Relaxed surfaces of PdAs2 (Pa-3)

Miller indices refer to the conventional cell with roughly a = 6.0 Å. A slab's termination, or an adsorbate's site, needn't be the most stable one. Unless it was free, the lattice is the bulk crystal's, which may come from another functional.

A (100) slab with OH added as an adsorbate (As16HOPd8), relaxed in RPBE with the first 16 atoms held:
26
Lattice="6.1216 0 0 0 6.1216 0 0 0 24.8855" pbc="T T F"
As 2.247 1.008 6.053
As 0.814 4.069 6.053
Pd 0.015 0.156 6.806
Pd 3.046 3.217 6.806
As 5.43 2.502 7.236
As 3.753 5.562 7.236
As 2.317 2.119 8.956
As 0.744 5.18 8.956
Pd 6.091 2.88 9.676
Pd 3.092 5.941 9.676
As 5.429 0.517 10.343
As 3.753 3.578 10.343
As 2.369 0.517 12.043
As 0.692 3.578 12.043
Pd 3.03 2.88 12.709
Pd 0.031 5.941 12.709
As 3.801 5.18 13.427
As 5.398 2.159 13.456
As 2.493 2.227 15.127
As 0.79 5.384 15.1
Pd 0.136 3.031 15.678
Pd 3.145 5.916 15.715
As 3.974 3.668 16.448
As 0.352 0.897 16.882
O 4.676 0.358 17.417
H 4.298 1.127 17.885
